Relaxed structures from a DFT study of an adlayer of atomic I on Al/Ir-terminated IrAl(110)

They can include metastable forms and reference structures, such as a clean host or a free molecule. Learned potentials proposed many of the starting structures, and made any amorphous part.

A slab (Al32IIr32), relaxed in rev-vdW-DF2 with the first 32 atoms held:
65
Lattice="10.4141 0 0 -3.4714 9.8185 0 0 0 22.5" pbc="T T F"
Ir 0.868 1.227 6
Al 3.471 1.227 6
Ir 6.075 1.227 6
Al 8.678 1.227 6
Al 0 3.682 6
Ir 2.603 3.682 6
Al 5.207 3.682 6
Ir 7.81 3.682 6
Ir -0.868 6.136 6
Al 1.736 6.136 6
Ir 4.339 6.136 6
Al 6.943 6.136 6
Al -1.736 8.591 6
Ir 0.868 8.591 6
Al 3.471 8.591 6
Ir 6.075 8.591 6
Al 0 0 8.126
Ir 2.603 0 8.126
Al 5.207 0 8.126
Ir 7.81 0 8.126
Ir -0.868 2.455 8.126
Al 1.736 2.455 8.126
Ir 4.339 2.455 8.126
Al 6.943 2.455 8.126
Al -1.736 4.909 8.126
Ir 0.868 4.909 8.126
Al 3.471 4.909 8.126
Ir 6.075 4.909 8.126
Ir -2.603 7.364 8.126
Al 0 7.364 8.126
Ir 2.603 7.364 8.126
Al 5.207 7.364 8.126
Ir 0.884 1.215 10.209
Ir 6.074 1.227 10.199
Ir 2.61 3.676 10.197
Ir 7.81 3.683 10.199
Ir -0.883 6.142 10.206
Ir 4.346 6.133 10.197
Ir 0.858 8.605 10.206
Ir 6.091 8.58 10.21
Al 3.481 1.236 10.303
Al 8.674 1.231 10.279
Al 0.002 3.68 10.258
Al 5.21 3.68 10.261
Al 1.741 6.133 10.28
Al 6.938 6.125 10.303
Al -1.734 8.59 10.27
Al 3.473 8.59 10.258
Ir -0.843 2.475 12.271
Ir 4.373 2.487 12.29
Ir 0.87 4.874 12.272
Ir 6.055 4.866 12.29
Ir -2.535 7.37 12.329
Ir 2.636 7.374 12.273
Ir -0.852 9.752 12.329
Ir 4.328 9.788 12.271
Al 10.344 0.05 12.448
Al 0.087 7.301 12.449
Al 5.216 0.015 12.523
Al 1.769 2.443 12.497
Al 6.977 2.43 12.538
Al 3.457 4.919 12.542
Al 8.667 4.896 12.524
Al 5.229 7.336 12.496
I -2.002 8.779 14.697

A slab (Al32IIr32), relaxed in rev-vdW-DF2 with the first 32 atoms held:
65
Lattice="10.4141 0 0 -3.4714 9.8185 0 0 0 22.5" pbc="T T F"
Ir 0.868 1.227 6
Al 3.471 1.227 6
Ir 6.075 1.227 6
Al 8.678 1.227 6
Al 0 3.682 6
Ir 2.603 3.682 6
Al 5.207 3.682 6
Ir 7.81 3.682 6
Ir -0.868 6.136 6
Al 1.736 6.136 6
Ir 4.339 6.136 6
Al 6.943 6.136 6
Al -1.736 8.591 6
Ir 0.868 8.591 6
Al 3.471 8.591 6
Ir 6.075 8.591 6
Al 0 0 8.126
Ir 2.603 0 8.126
Al 5.207 0 8.126
Ir 7.81 0 8.126
Ir -0.868 2.455 8.126
Al 1.736 2.455 8.126
Ir 4.339 2.455 8.126
Al 6.943 2.455 8.126
Al -1.736 4.909 8.126
Ir 0.868 4.909 8.126
Al 3.471 4.909 8.126
Ir 6.075 4.909 8.126
Ir -2.603 7.364 8.126
Al 0 7.364 8.126
Ir 2.603 7.364 8.126
Al 5.207 7.364 8.126
Ir 0.864 1.228 10.198
Ir 6.054 1.242 10.229
Ir 2.624 3.667 10.207
Ir 7.808 3.685 10.198
Ir -0.869 6.137 10.195
Ir 4.337 6.139 10.198
Ir 0.864 8.593 10.198
Ir 6.073 8.593 10.194
Al 3.463 1.22 10.283
Al 8.675 1.229 10.269
Al 0.002 3.684 10.271
Al 5.21 3.692 10.284
Al 1.734 6.133 10.271
Al 6.948 6.148 10.267
Al -1.745 8.583 10.268
Al 3.469 8.594 10.269
Ir 7.798 0.009 12.266
Ir 4.258 2.511 12.318
Ir 9.535 2.463 12.277
Ir 0.857 4.917 12.271
Ir 6.093 4.95 12.266
Ir 2.592 7.37 12.277
Ir 7.802 7.37 12.287
Ir -0.9 9.788 12.266
Al 1.691 2.459 12.502
Al 6.957 2.479 12.491
Al -1.726 4.929 12.541
Al 3.453 4.948 12.503
Al -0.016 7.348 12.541
Al 5.202 7.388 12.535
Al 1.719 9.796 12.492
Al 6.918 9.815 12.535
I 5.152 1.869 14.831

A slab (Al32IIr32), relaxed in rev-vdW-DF2 with the first 32 atoms held:
65
Lattice="10.4141 0 0 -3.4714 9.8185 0 0 0 22.5" pbc="T T F"
Ir 0.868 1.227 6
Al 3.471 1.227 6
Ir 6.075 1.227 6
Al 8.678 1.227 6
Al 0 3.682 6
Ir 2.603 3.682 6
Al 5.207 3.682 6
Ir 7.81 3.682 6
Ir -0.868 6.136 6
Al 1.736 6.136 6
Ir 4.339 6.136 6
Al 6.943 6.136 6
Al -1.736 8.591 6
Ir 0.868 8.591 6
Al 3.471 8.591 6
Ir 6.075 8.591 6
Al 0 0 8.126
Ir 2.603 0 8.126
Al 5.207 0 8.126
Ir 7.81 0 8.126
Ir -0.868 2.455 8.126
Al 1.736 2.455 8.126
Ir 4.339 2.455 8.126
Al 6.943 2.455 8.126
Al -1.736 4.909 8.126
Ir 0.868 4.909 8.126
Al 3.471 4.909 8.126
Ir 6.075 4.909 8.126
Ir -2.603 7.364 8.126
Al 0 7.364 8.126
Ir 2.603 7.364 8.126
Al 5.207 7.364 8.126
Ir 0.866 1.228 10.198
Ir 6.091 1.215 10.21
Ir 2.603 3.683 10.198
Ir 7.817 3.676 10.197
Ir -0.861 6.133 10.197
Ir 4.324 6.142 10.205
Ir 0.885 8.58 10.21
Ir 6.065 8.604 10.205
Al 3.466 1.231 10.279
Al 8.688 1.235 10.303
Al 0.003 3.68 10.261
Al 5.209 3.68 10.258
Al 1.731 6.125 10.302
Al 6.949 6.132 10.28
Al -1.733 8.59 10.258
Al 3.473 8.589 10.271
Ir -0.835 2.488 12.289
Ir 4.363 2.475 12.271
Ir 0.848 4.867 12.289
Ir 6.076 4.875 12.272
Ir -2.571 7.375 12.272
Ir 2.671 7.37 12.33
Ir -0.879 9.79 12.271
Ir 4.355 9.752 12.329
Al 5.136 0.05 12.449
Al 5.294 7.302 12.449
Al 0.008 0.015 12.524
Al 1.769 2.431 12.538
Al 6.975 2.444 12.497
Al 3.46 4.896 12.524
Al 8.663 4.92 12.543
Al 0.021 7.338 12.496
I 3.214 8.773 14.698

A slab (Al32I2Ir32), relaxed in rev-vdW-DF2 with the first 32 atoms held:
66
Lattice="10.4141 0 0 -3.4714 9.8185 0 0 0 22.5" pbc="T T F"
Ir 0.868 1.227 6
Al 3.471 1.227 6
Ir 6.075 1.227 6
Al 8.678 1.227 6
Al 0 3.682 6
Ir 2.603 3.682 6
Al 5.207 3.682 6
Ir 7.81 3.682 6
Ir -0.868 6.136 6
Al 1.736 6.136 6
Ir 4.339 6.136 6
Al 6.943 6.136 6
Al -1.736 8.591 6
Ir 0.868 8.591 6
Al 3.471 8.591 6
Ir 6.075 8.591 6
Al 0 0 8.126
Ir 2.603 0 8.126
Al 5.207 0 8.126
Ir 7.81 0 8.126
Ir -0.868 2.455 8.126
Al 1.736 2.455 8.126
Ir 4.339 2.455 8.126
Al 6.943 2.455 8.126
Al -1.736 4.909 8.126
Ir 0.868 4.909 8.126
Al 3.471 4.909 8.126
Ir 6.075 4.909 8.126
Ir -2.603 7.364 8.126
Al 0 7.364 8.126
Ir 2.603 7.364 8.126
Al 5.207 7.364 8.126
Ir 0.861 1.238 10.206
Al 3.478 1.222 10.248
Ir 6.101 1.209 10.208
Ir 2.591 3.685 10.206
Ir 7.836 3.663 10.208
Ir -0.842 6.118 10.208
Ir 4.332 6.147 10.206
Al 6.95 6.132 10.248
Ir 0.894 8.572 10.208
Ir 6.063 8.594 10.206
Al 8.688 1.221 10.267
Al 0.009 3.676 10.315
Al 5.212 3.679 10.276
Al 1.745 6.13 10.268
Al -1.731 8.588 10.275
Al 3.48 8.585 10.315
Ir 2.658 0.011 12.264
Ir 7.904 0.003 12.335
Ir 4.348 2.4 12.264
Ir 9.574 2.366 12.335
Ir 0.961 4.912 12.335
Ir 6.129 4.92 12.264
Ir 2.631 7.275 12.335
Ir 7.819 7.309 12.264
Al 1.76 2.438 12.533
Al 6.884 2.496 12.456
Al 3.58 4.832 12.455
Al -1.693 4.879 12.478
Al 5.231 7.347 12.533
Al -0.059 7.405 12.456
Al -3.362 9.741 12.455
Al 1.779 9.788 12.478
I 8.4 1.425 14.716
I 1.452 6.337 14.715

A slab (Al32I2Ir32), relaxed in rev-vdW-DF2 with the first 32 atoms held:
66
Lattice="10.4141 0 0 -3.4714 9.8185 0 0 0 22.5" pbc="T T F"
Ir 0.868 1.227 6
Al 3.471 1.227 6
Ir 6.075 1.227 6
Al 8.678 1.227 6
Al 0 3.682 6
Ir 2.603 3.682 6
Al 5.207 3.682 6
Ir 7.81 3.682 6
Ir -0.868 6.136 6
Al 1.736 6.136 6
Ir 4.339 6.136 6
Al 6.943 6.136 6
Al -1.736 8.591 6
Ir 0.868 8.591 6
Al 3.471 8.591 6
Ir 6.075 8.591 6
Al 0 0 8.126
Ir 2.603 0 8.126
Al 5.207 0 8.126
Ir 7.81 0 8.126
Ir -0.868 2.455 8.126
Al 1.736 2.455 8.126
Ir 4.339 2.455 8.126
Al 6.943 2.455 8.126
Al -1.736 4.909 8.126
Ir 0.868 4.909 8.126
Al 3.471 4.909 8.126
Ir 6.075 4.909 8.126
Ir -2.603 7.364 8.126
Al 0 7.364 8.126
Ir 2.603 7.364 8.126
Al 5.207 7.364 8.126
Ir 0.843 1.244 10.209
Al 3.467 1.231 10.248
Ir 6.084 1.216 10.206
Ir 2.579 3.699 10.209
Ir 7.824 3.678 10.205
Ir -0.859 6.125 10.205
Al 6.938 6.14 10.248
Ir 4.315 6.153 10.208
Ir 0.882 8.587 10.206
Ir 6.051 8.608 10.208
Al 8.671 1.232 10.267
Al -0.007 3.687 10.315
Al 5.205 3.684 10.276
Al 1.729 6.141 10.268
Al -1.738 8.593 10.275
Al 3.465 8.595 10.315
Ir 2.599 0.052 12.265
Ir 7.787 0.085 12.335
Ir 4.288 2.442 12.265
Ir 9.457 2.448 12.335
Ir 0.843 4.996 12.335
Ir 6.071 4.962 12.265
Ir 2.516 7.356 12.335
Ir 7.759 7.351 12.265
Al 5.188 0.014 12.533
Al 1.697 2.482 12.478
Al 6.838 2.53 12.453
Al 3.534 4.866 12.456
Al 8.659 4.924 12.534
Al -0.106 7.438 12.455
Al 5.167 7.392 12.479
Al -3.411 9.774 12.455
I 8.963 1.025 14.716
I 2.022 5.933 14.716

A slab (Al32I2Ir32), relaxed in rev-vdW-DF2 with the first 32 atoms held:
66
Lattice="10.4141 0 0 -3.4714 9.8185 0 0 0 22.5" pbc="T T F"
Ir 0.868 1.227 6
Al 3.471 1.227 6
Ir 6.075 1.227 6
Al 8.678 1.227 6
Al 0 3.682 6
Ir 2.603 3.682 6
Al 5.207 3.682 6
Ir 7.81 3.682 6
Ir -0.868 6.136 6
Al 1.736 6.136 6
Ir 4.339 6.136 6
Al 6.943 6.136 6
Al -1.736 8.591 6
Ir 0.868 8.591 6
Al 3.471 8.591 6
Ir 6.075 8.591 6
Al 0 0 8.126
Ir 2.603 0 8.126
Al 5.207 0 8.126
Ir 7.81 0 8.126
Ir -0.868 2.455 8.126
Al 1.736 2.455 8.126
Ir 4.339 2.455 8.126
Al 6.943 2.455 8.126
Al -1.736 4.909 8.126
Ir 0.868 4.909 8.126
Al 3.471 4.909 8.126
Ir 6.075 4.909 8.126
Ir -2.603 7.364 8.126
Al 0 7.364 8.126
Ir 2.603 7.364 8.126
Al 5.207 7.364 8.126
Ir 0.868 1.227 10.223
Ir 6.075 1.227 10.214
Ir 2.615 3.674 10.208
Ir 7.828 3.674 10.208
Ir -0.868 6.136 10.199
Al 1.734 6.139 10.246
Ir 4.339 6.136 10.197
Al 6.944 6.134 10.246
Ir 0.85 8.599 10.208
Ir 6.063 8.599 10.208
Al 3.469 1.228 10.259
Al 8.68 1.227 10.259
Al 0.002 3.701 10.296
Al 5.212 3.695 10.301
Al -1.738 8.572 10.297
Al 3.466 8.578 10.3
Ir 2.67 0.017 12.321
Ir 7.815 0.066 12.322
Ir 4.334 2.388 12.322
Ir 9.48 2.437 12.321
Ir 0.911 4.97 12.282
Ir 6.105 4.967 12.284
Ir 2.573 7.305 12.284
Ir 7.768 7.303 12.281
Al 1.657 2.539 12.413
Al 6.877 2.531 12.449
Al -3.392 9.733 12.413
Al 1.801 9.742 12.449
Al -1.694 4.909 12.549
Al 3.514 4.899 12.518
Al -0.041 7.363 12.549
Al 5.165 7.374 12.518
I 9.033 1.013 14.689
I 3.114 1.442 14.688

A slab (Al32I2Ir32), relaxed in rev-vdW-DF2 with the first 32 atoms held:
66
Lattice="10.4141 0 0 -3.4714 9.8185 0 0 0 22.5" pbc="T T F"
Ir 0.868 1.227 6
Al 3.471 1.227 6
Ir 6.075 1.227 6
Al 8.678 1.227 6
Al 0 3.682 6
Ir 2.603 3.682 6
Al 5.207 3.682 6
Ir 7.81 3.682 6
Ir -0.868 6.136 6
Al 1.736 6.136 6
Ir 4.339 6.136 6
Al 6.943 6.136 6
Al -1.736 8.591 6
Ir 0.868 8.591 6
Al 3.471 8.591 6
Ir 6.075 8.591 6
Al 0 0 8.126
Ir 2.603 0 8.126
Al 5.207 0 8.126
Ir 7.81 0 8.126
Ir -0.868 2.455 8.126
Al 1.736 2.455 8.126
Ir 4.339 2.455 8.126
Al 6.943 2.455 8.126
Al -1.736 4.909 8.126
Ir 0.868 4.909 8.126
Al 3.471 4.909 8.126
Ir 6.075 4.909 8.126
Ir -2.603 7.364 8.126
Al 0 7.364 8.126
Ir 2.603 7.364 8.126
Al 5.207 7.364 8.126
Ir 0.875 1.222 10.198
Al 3.477 1.223 10.247
Ir 6.082 1.222 10.198
Al 8.684 1.223 10.247
Ir 2.594 3.683 10.204
Ir 7.801 3.683 10.204
Ir -0.861 6.138 10.217
Ir 4.346 6.138 10.217
Ir 0.885 8.577 10.212
Ir 6.093 8.577 10.212
Al 0.002 3.663 10.298
Al 5.209 3.663 10.299
Al 1.74 6.132 10.259
Al 6.947 6.132 10.259
Al -1.729 8.603 10.299
Al 3.478 8.603 10.299
Ir 2.661 0.046 12.283
Ir 7.868 0.046 12.283
Ir 4.325 2.384 12.284
Ir 9.532 2.384 12.284
Ir 0.964 4.904 12.323
Ir 6.171 4.904 12.323
Ir 2.625 7.276 12.32
Ir 7.832 7.275 12.32
Al -1.633 4.822 12.42
Al 3.574 4.822 12.42
Al -0.046 7.432 12.444
Al 5.161 7.432 12.444
Al -3.408 9.794 12.512
Al 1.799 9.794 12.512
Al 1.718 2.439 12.554
Al 6.925 2.439 12.554
I 1.44 6.345 14.695
I 6.647 6.345 14.695

A slab (Al32I3Ir32), relaxed in rev-vdW-DF2 with the first 32 atoms held:
67
Lattice="10.4141 0 0 -3.4714 9.8185 0 0 0 22.5" pbc="T T F"
Ir 0.868 1.227 6
Al 3.471 1.227 6
Ir 6.075 1.227 6
Al 8.678 1.227 6
Al 0 3.682 6
Ir 2.603 3.682 6
Al 5.207 3.682 6
Ir 7.81 3.682 6
Ir -0.868 6.136 6
Al 1.736 6.136 6
Ir 4.339 6.136 6
Al 6.943 6.136 6
Al -1.736 8.591 6
Ir 0.868 8.591 6
Al 3.471 8.591 6
Ir 6.075 8.591 6
Al 0 0 8.126
Ir 2.603 0 8.126
Al 5.207 0 8.126
Ir 7.81 0 8.126
Ir -0.868 2.455 8.126
Al 1.736 2.455 8.126
Ir 4.339 2.455 8.126
Al 6.943 2.455 8.126
Al -1.736 4.909 8.126
Ir 0.868 4.909 8.126
Al 3.471 4.909 8.126
Ir 6.075 4.909 8.126
Ir -2.603 7.364 8.126
Al 0 7.364 8.126
Ir 2.603 7.364 8.126
Al 5.207 7.364 8.126
Ir 0.864 1.23 10.217
Ir 6.068 1.23 10.22
Ir 2.621 3.674 10.208
Ir 7.805 3.688 10.22
Ir -0.886 6.15 10.208
Al 1.736 6.136 10.239
Ir 4.353 6.123 10.208
Ir 0.849 8.603 10.208
Ir 6.071 8.594 10.217
Al 3.467 1.229 10.257
Al 8.672 1.232 10.251
Al 0.01 3.695 10.29
Al 5.197 3.689 10.3
Al 6.94 6.14 10.257
Al -1.737 8.592 10.307
Al 3.463 8.577 10.29
Ir 7.861 0.036 12.313
Ir 2.604 0.076 12.33
Ir 4.258 2.434 12.327
Ir 9.529 2.395 12.314
Ir 0.898 4.984 12.276
Ir 6.067 4.993 12.327
Ir 2.543 7.31 12.276
Ir 7.739 7.338 12.33
Al 6.842 2.526 12.39
Al -1.637 4.874 12.418
Al 1.802 9.737 12.418
Al 1.66 2.543 12.454
Al -0.034 7.388 12.508
Al 5.098 7.406 12.454
Al -3.416 9.779 12.454
Al 3.474 4.907 12.569
I 3.828 1.014 14.704
I 8.283 1.507 14.682
I 7.262 5.872 14.704

A slab (Al32I3Ir32), relaxed in rev-vdW-DF2 with the first 32 atoms held:
67
Lattice="10.4141 0 0 -3.4714 9.8185 0 0 0 22.5" pbc="T T F"
Ir 0.868 1.227 6
Al 3.471 1.227 6
Ir 6.075 1.227 6
Al 8.678 1.227 6
Al 0 3.682 6
Ir 2.603 3.682 6
Al 5.207 3.682 6
Ir 7.81 3.682 6
Ir -0.868 6.136 6
Al 1.736 6.136 6
Ir 4.339 6.136 6
Al 6.943 6.136 6
Al -1.736 8.591 6
Ir 0.868 8.591 6
Al 3.471 8.591 6
Ir 6.075 8.591 6
Al 0 0 8.126
Ir 2.603 0 8.126
Al 5.207 0 8.126
Ir 7.81 0 8.126
Ir -0.868 2.455 8.126
Al 1.736 2.455 8.126
Ir 4.339 2.455 8.126
Al 6.943 2.455 8.126
Al -1.736 4.909 8.126
Ir 0.868 4.909 8.126
Al 3.471 4.909 8.126
Ir 6.075 4.909 8.126
Ir -2.603 7.364 8.126
Al 0 7.364 8.126
Ir 2.603 7.364 8.126
Al 5.207 7.364 8.126
Ir 0.873 1.224 10.217
Ir 6.082 1.225 10.22
Ir 2.608 3.679 10.216
Ir 7.83 3.669 10.208
Ir -0.85 6.123 10.208
Ir 4.326 6.149 10.208
Al 6.942 6.137 10.239
Ir 0.873 8.585 10.22
Ir 6.058 8.599 10.208
Al 3.478 1.223 10.251
Al 8.683 1.225 10.257
Al 0.002 3.681 10.306
Al 5.217 3.696 10.29
Al 1.739 6.133 10.257
Al -1.746 8.577 10.29
Al 3.482 8.584 10.298
Ir 7.892 0.017 12.327
Ir 2.626 0.055 12.314
Ir 4.295 2.416 12.314
Ir 9.549 2.376 12.328
Ir 0.942 4.934 12.329
Ir 6.136 4.961 12.277
Ir 2.614 7.281 12.327
Ir 7.782 7.288 12.277
Al 6.88 2.534 12.419
Al -0.096 7.397 12.419
Al 1.836 9.748 12.388
Al 1.684 2.492 12.451
Al -1.7 4.884 12.506
Al 3.582 4.866 12.453
Al -3.393 9.728 12.453
Al 5.206 7.364 12.568
I 3.853 0.96 14.687
I 8.332 1.44 14.706
I 1.417 6.395 14.705

A slab (Al32I3Ir32), relaxed in rev-vdW-DF2 with the first 32 atoms held:
67
Lattice="10.4141 0 0 -3.4714 9.8185 0 0 0 22.5" pbc="T T F"
Ir 0.868 1.227 6
Al 3.471 1.227 6
Ir 6.075 1.227 6
Al 8.678 1.227 6
Al 0 3.682 6
Ir 2.603 3.682 6
Al 5.207 3.682 6
Ir 7.81 3.682 6
Ir -0.868 6.136 6
Al 1.736 6.136 6
Ir 4.339 6.136 6
Al 6.943 6.136 6
Al -1.736 8.591 6
Ir 0.868 8.591 6
Al 3.471 8.591 6
Ir 6.075 8.591 6
Al 0 0 8.126
Ir 2.603 0 8.126
Al 5.207 0 8.126
Ir 7.81 0 8.126
Ir -0.868 2.455 8.126
Al 1.736 2.455 8.126
Ir 4.339 2.455 8.126
Al 6.943 2.455 8.126
Al -1.736 4.909 8.126
Ir 0.868 4.909 8.126
Al 3.471 4.909 8.126
Ir 6.075 4.909 8.126
Ir -2.603 7.364 8.126
Al 0 7.364 8.126
Ir 2.603 7.364 8.126
Al 5.207 7.364 8.126
Ir 0.868 1.23 10.216
Ir 6.078 1.231 10.219
Ir 2.606 3.68 10.223
Ir 7.828 3.668 10.212
Ir -0.847 6.118 10.207
Ir 4.329 6.144 10.209
Al 6.948 6.134 10.24
Ir 0.873 8.587 10.213
Ir 6.059 8.597 10.204
Al 3.473 1.226 10.251
Al 8.677 1.225 10.256
Al -0.004 3.682 10.301
Al 5.221 3.693 10.289
Al 1.741 6.132 10.257
Al -1.739 8.576 10.291
Al 3.478 8.586 10.304
Ir 2.68 0.015 12.314
Ir 7.896 0.008 12.328
Ir 4.346 2.376 12.314
Ir 9.548 2.368 12.325
Ir 0.88 4.975 12.327
Ir 6.131 4.971 12.277
Ir 2.552 7.323 12.327
Ir 7.78 7.301 12.278
Al 1.668 2.505 12.416
Al 3.59 4.861 12.419
Al -3.384 9.736 12.425
Al 1.825 9.766 12.424
Al 6.886 2.535 12.451
Al -1.708 4.887 12.53
Al -0.082 7.39 12.453
Al 5.2 7.366 12.539
I 8.387 1.431 14.714
I 3.153 1.479 14.692
I 2.051 5.883 14.711

A slab (Al32I4Ir32), relaxed in rev-vdW-DF2 with the first 32 atoms held:
68
Lattice="10.4141 0 0 -3.4714 9.8185 0 0 0 22.5" pbc="T T F"
Ir 0.868 1.227 6
Al 3.471 1.227 6
Ir 6.075 1.227 6
Al 8.678 1.227 6
Al 0 3.682 6
Ir 2.603 3.682 6
Al 5.207 3.682 6
Ir 7.81 3.682 6
Ir -0.868 6.136 6
Al 1.736 6.136 6
Ir 4.339 6.136 6
Al 6.943 6.136 6
Al -1.736 8.591 6
Ir 0.868 8.591 6
Al 3.471 8.591 6
Ir 6.075 8.591 6
Al 0 0 8.126
Ir 2.603 0 8.126
Al 5.207 0 8.126
Ir 7.81 0 8.126
Ir -0.868 2.455 8.126
Al 1.736 2.455 8.126
Ir 4.339 2.455 8.126
Al 6.943 2.455 8.126
Al -1.736 4.909 8.126
Ir 0.868 4.909 8.126
Al 3.471 4.909 8.126
Ir 6.075 4.909 8.126
Ir -2.603 7.364 8.126
Al 0 7.364 8.126
Ir 2.603 7.364 8.126
Al 5.207 7.364 8.126
Ir 0.868 1.227 10.221
Al 3.471 1.227 10.249
Ir 6.075 1.227 10.219
Al 8.679 1.227 10.249
Ir 2.603 3.682 10.221
Ir 7.811 3.682 10.219
Ir -0.868 6.136 10.219
Al 1.735 6.137 10.249
Ir 4.339 6.136 10.221
Al 6.943 6.136 10.249
Ir 0.868 8.591 10.219
Ir 6.075 8.591 10.221
Al 0.004 3.679 10.287
Al 5.203 3.685 10.287
Al -1.739 8.593 10.288
Al 3.475 8.589 10.288
Ir 7.871 0.036 12.324
Ir 2.619 0.067 12.324
Ir 4.28 2.418 12.323
Ir 9.532 2.386 12.323
Ir 0.928 4.946 12.323
Ir 6.09 4.977 12.323
Ir 2.59 7.296 12.323
Ir 7.752 7.327 12.323
Al 6.859 2.514 12.395
Al -1.652 4.851 12.395
Al -0.083 7.422 12.397
Al 1.819 9.759 12.395
Al 1.67 2.501 12.454
Al 3.537 4.863 12.454
Al 5.142 7.41 12.456
Al -3.404 9.771 12.455
I 3.831 0.974 14.707
I 8.318 1.485 14.706
I 7.304 5.879 14.706
I 1.375 6.393 14.707

A slab (Al32I4Ir32), relaxed in rev-vdW-DF2 with the first 32 atoms held:
68
Lattice="10.4141 0 0 -3.4714 9.8185 0 0 0 22.5" pbc="T T F"
Ir 0.868 1.227 6
Al 3.471 1.227 6
Ir 6.075 1.227 6
Al 8.678 1.227 6
Al 0 3.682 6
Ir 2.603 3.682 6
Al 5.207 3.682 6
Ir 7.81 3.682 6
Ir -0.868 6.136 6
Al 1.736 6.136 6
Ir 4.339 6.136 6
Al 6.943 6.136 6
Al -1.736 8.591 6
Ir 0.868 8.591 6
Al 3.471 8.591 6
Ir 6.075 8.591 6
Al 0 0 8.126
Ir 2.603 0 8.126
Al 5.207 0 8.126
Ir 7.81 0 8.126
Ir -0.868 2.455 8.126
Al 1.736 2.455 8.126
Ir 4.339 2.455 8.126
Al 6.943 2.455 8.126
Al -1.736 4.909 8.126
Ir 0.868 4.909 8.126
Al 3.471 4.909 8.126
Ir 6.075 4.909 8.126
Ir -2.603 7.364 8.126
Al 0 7.364 8.126
Ir 2.603 7.364 8.126
Al 5.207 7.364 8.126
Ir 0.872 1.222 10.22
Al 3.476 1.226 10.249
Ir 6.079 1.222 10.219
Al 8.684 1.226 10.248
Ir 2.603 3.682 10.215
Ir 7.81 3.682 10.214
Ir -0.872 6.142 10.219
Al 1.731 6.138 10.248
Ir 4.335 6.142 10.219
Al 6.937 6.138 10.248
Ir 0.868 8.591 10.225
Ir 6.075 8.591 10.225
Al 0 3.682 10.29
Al 5.207 3.682 10.29
Al -1.736 8.591 10.286
Al 3.472 8.591 10.286
Ir 2.613 0.076 12.32
Ir 7.821 0.076 12.32
Ir 4.273 2.428 12.321
Ir 9.48 2.428 12.321
Ir 0.933 4.936 12.321
Ir 6.14 4.937 12.321
Ir 2.593 7.288 12.32
Ir 7.799 7.288 12.319
Al 1.662 2.5 12.431
Al 6.869 2.501 12.43
Al -1.662 4.864 12.429
Al 3.545 4.864 12.431
Al -0.079 7.42 12.421
Al 5.13 7.419 12.422
Al -3.394 9.763 12.422
Al 1.814 9.763 12.421
I 3.791 0.976 14.71
I 8.984 0.985 14.712
I 1.42 6.386 14.711
I 6.643 6.375 14.713

A slab (Al32I4Ir32), relaxed in rev-vdW-DF2 with the first 32 atoms held:
68
Lattice="10.4141 0 0 -3.4714 9.8185 0 0 0 22.5" pbc="T T F"
Ir 0.868 1.227 6
Al 3.471 1.227 6
Ir 6.075 1.227 6
Al 8.678 1.227 6
Al 0 3.682 6
Ir 2.603 3.682 6
Al 5.207 3.682 6
Ir 7.81 3.682 6
Ir -0.868 6.136 6
Al 1.736 6.136 6
Ir 4.339 6.136 6
Al 6.943 6.136 6
Al -1.736 8.591 6
Ir 0.868 8.591 6
Al 3.471 8.591 6
Ir 6.075 8.591 6
Al 0 0 8.126
Ir 2.603 0 8.126
Al 5.207 0 8.126
Ir 7.81 0 8.126
Ir -0.868 2.455 8.126
Al 1.736 2.455 8.126
Ir 4.339 2.455 8.126
Al 6.943 2.455 8.126
Al -1.736 4.909 8.126
Ir 0.868 4.909 8.126
Al 3.471 4.909 8.126
Ir 6.075 4.909 8.126
Ir -2.603 7.364 8.126
Al 0 7.364 8.126
Ir 2.603 7.364 8.126
Al 5.207 7.364 8.126
Ir 0.853 1.232 10.219
Al 3.46 1.235 10.249
Ir 6.061 1.232 10.219
Al 8.667 1.235 10.249
Ir 2.595 3.694 10.219
Ir 7.802 3.694 10.219
Ir -0.882 6.141 10.219
Al 1.725 6.145 10.249
Ir 4.325 6.141 10.219
Al 6.931 6.145 10.249
Ir 0.859 8.603 10.219
Ir 6.066 8.603 10.219
Al -0.011 3.69 10.289
Al 5.196 3.69 10.289
Al -1.746 8.6 10.289
Al 3.46 8.599 10.289
Ir 2.568 0.106 12.322
Ir 7.776 0.105 12.322
Ir 4.229 2.453 12.322
Ir 9.434 2.453 12.322
Ir 0.834 5.013 12.322
Ir 6.04 5.015 12.322
Ir 2.492 7.363 12.322
Ir 7.701 7.362 12.322
Al 1.618 2.537 12.4
Al 6.824 2.538 12.402
Al 3.503 4.887 12.45
Al -0.118 7.448 12.401
Al 5.089 7.447 12.401
Al -3.44 9.795 12.45
Al 1.768 9.796 12.45
Al -1.704 4.887 12.451
I 3.751 1.03 14.715
I 8.959 1.03 14.714
I 2.017 5.939 14.714
I 7.223 5.939 14.715
